Relaxed surfaces of ZrSbCo (F-43m)

Miller indices refer to the conventional cell with roughly a = 6.0 Å. A slab's termination, or an adsorbate's site, needn't be the most stable one. Unless it was free, the lattice is the bulk crystal's, which may come from another functional.

A (110) slab (4 Co, 4 Sb and 4 Zr atoms), relaxed in RPBE:
12
Lattice="4.341 0 0 0 6.1391 0 0 0 21.5115" pbc="T T F"
Sb 0 3.119 7.329
Zr 0 0.022 7.627
Co 2.17 1.51 7.688
Zr 2.17 3.028 9.596
Co 0 4.641 9.638
Sb 2.17 6.098 9.731
Sb 0 3.029 11.78
Co 2.17 1.571 11.873
Zr 0 6.097 11.916
Co 0 4.58 13.823
Zr 2.17 3.091 13.885
Sb 2.17 0.049 14.182

A (110) slab with H added as an adsorbate (8 Co, 1 H, 8 Sb and 8 Zr atoms, net moment 1 μB), relaxed in RPBE with the first 12 atoms held:
25
Lattice="4.341 6.1391 0 -4.341 6.1391 0 0 0 21.5115" pbc="T T F"
Sb 0 3.119 6.079
Sb 0 9.258 6.079
Zr 0 0.022 6.377
Zr 0 6.161 6.377
Co -2.17 7.649 6.438
Co 2.17 7.649 6.438
Zr -2.17 9.167 8.346
Zr 2.17 9.167 8.346
Co 0 4.641 8.388
Co 0 10.78 8.388
Sb -2.17 6.098 8.481
Sb 2.17 6.098 8.481
Sb 0 3.052 10.516
Zr 0 6.132 10.637
Co -2.179 7.697 10.624
Co 2.179 7.696 10.624
Sb 0 9.17 10.557
Zr 0 12.236 10.657
Co 0.001 10.699 12.613
Co -0.002 4.527 12.714
Zr -2.197 9.159 12.688
Zr 2.197 9.158 12.688
Sb -2.156 6.116 12.882
Sb 2.156 6.116 12.882
H 0.009 3.214 13.668
